Relaxed structures: P4/nmm PaAs2(001) on Fm-3m Cu(100)

2 cells of PaAs2(001) on 5 of Cu(100), with [1-10] along [01-3]; the film is strained by −0.2% and −0.2% in the plane and +0.3% along its normal. The learned potential PET-MAD placed the film on the substrate, for up to three pairs of terminations. DFT then relaxed up to 6 Å on each side of the interface, with the rest of the substrate held and the rest of the film rigid, and the same atoms of each slab alone.

The interface (16 As, 35 Cu and 8 Pa atoms), relaxed in r2SCAN+rVV10:
59
Lattice="2.5239 5.0479 0 -5.0479 2.5239 0 0 0 40.32" pbc="T T F"
Cu -2.524 2.523 6.801
Cu 0 2.523 6.801
Cu -2.524 5.047 6.801
Cu 0 5.047 6.801
Cu -2.524 7.57 6.801
Cu -1.263 1.261 8.52
Cu -3.787 3.784 8.52
Cu -1.263 3.784 8.52
Cu 1.261 3.784 8.52
Cu -1.263 6.308 8.52
Cu 0.001 0.001 10.297
Cu -2.523 2.525 10.297
Cu 0.001 2.525 10.297
Cu -2.523 5.049 10.297
Cu 0.001 5.049 10.297
Cu -1.262 1.262 12.051
Cu -3.786 3.786 12.051
Cu -1.262 3.786 12.051
Cu 1.262 3.786 12.051
Cu -1.262 6.31 12.051
Cu -2.518 2.53 13.822
Cu 0.007 2.517 13.822
Cu -2.523 5.047 13.843
Cu 2.518 5.04 13.823
Cu -0.007 5.053 13.822
Cu -1.263 1.26 15.577
Cu -3.788 3.765 15.609
Cu -1.243 3.781 15.611
Cu 1.242 3.787 15.609
Cu -1.259 6.327 15.611
Cu -2.525 5.048 17.315
Cu -2.523 2.542 17.412
Cu 0.019 2.518 17.407
Cu -0.021 5.042 17.41
Cu -2.524 7.55 17.405
As -1.266 1.239 19.234
As -2.532 5.017 19.607
Pa -3.794 2.491 20.211
Pa -0.008 3.757 20.212
As 0.621 1.866 22.415
As -1.89 3.129 22.415
As 1.881 4.411 22.414
As -0.621 5.667 22.414
Pa -1.265 1.24 24.665
Pa -2.527 5.026 24.665
As -3.791 2.503 25.343
As -0.005 3.765 25.343
As -1.272 1.249 27.603
As -2.534 5.035 27.603
Pa -3.795 2.511 28.28
Pa -0.009 3.773 28.28
As 0.625 1.875 30.554
As -1.902 3.13 30.554
As 1.883 4.392 30.554
As -0.637 5.661 30.554
Pa -1.263 1.245 32.798
Pa -2.525 5.031 32.798
As -3.789 2.505 33.553
As -0.003 3.767 33.553

The strained slab of P4/nmm PaAs2(001) alone (16 As and 8 Pa atoms), relaxed in r2SCAN+rVV10:
24
Lattice="2.5239 5.0479 0 -5.0479 2.5239 0 0 0 28" pbc="T T F"
As -1.274 1.205 6.922
As -2.536 4.991 6.922
Pa -3.798 2.467 7.729
Pa -0.012 3.729 7.729
As 0.619 1.836 9.935
As -1.904 3.098 9.935
As 1.882 4.36 9.935
As -0.643 5.622 9.935
Pa -1.272 1.205 12.192
Pa -2.534 4.991 12.192
As -3.797 2.468 12.871
As -0.011 3.729 12.871
As -1.278 1.214 15.13
As -2.54 5 15.13
Pa -3.802 2.475 15.808
Pa -0.016 3.737 15.808
As 0.618 1.839 18.081
As -1.909 3.095 18.081
As 1.877 4.356 18.081
As -0.644 5.625 18.081
Pa -1.269 1.209 20.325
Pa -2.531 4.995 20.325
As -3.795 2.47 21.08
As -0.009 3.732 21.08
